Relaxed surfaces of TlNdSe2 (R-3m)

Miller indices refer to the conventional cell with roughly a = 4.3 Å, c = 23.1 Å. A slab's termination, or an adsorbate's site, needn't be the most stable one. Unless it was free, the lattice is the bulk crystal's, which may come from another functional.

A (0001) slab (4 Nd, 8 Se and 4 Tl atoms), relaxed in r2SCAN+rVV10:
16
Lattice="4.2778 0 0 0 7.4093 0 0 0 30.8532" pbc="T T F"
Tl 0 0.104 8.136
Se 2.139 6.215 9.922
Se 0 2.444 9.991
Nd 2.139 1.25 11.618
Nd 0 4.923 11.561
Se 2.139 3.745 13.214
Se 0 7.371 13.244
Tl 2.139 6.176 15.403
Tl 0 2.469 15.45
Se 2.139 1.273 17.61
Se 0 4.9 17.639
Nd 0 7.394 19.236
Nd 2.139 3.721 19.292
Se 0 2.429 20.932
Se 2.139 6.2 20.862
Tl 2.139 1.131 22.717

A (0001) slab (2 Nd, 4 Se and 2 Tl atoms), relaxed in r2SCAN+rVV10 with the first 3 atoms held:
8
Lattice="4.2778 0 0 -2.1389 3.7047 0 0 0 28.6576" pbc="T T F"
Nd 2.139 1.235 11.593
Se 0 0 13.231
Tl 0 2.47 15.427
Tl 0 0 7.932
Se 0 2.47 9.795
Se 2.139 1.235 17.262
Nd 0 0 19.112
Se 0 2.47 20.528
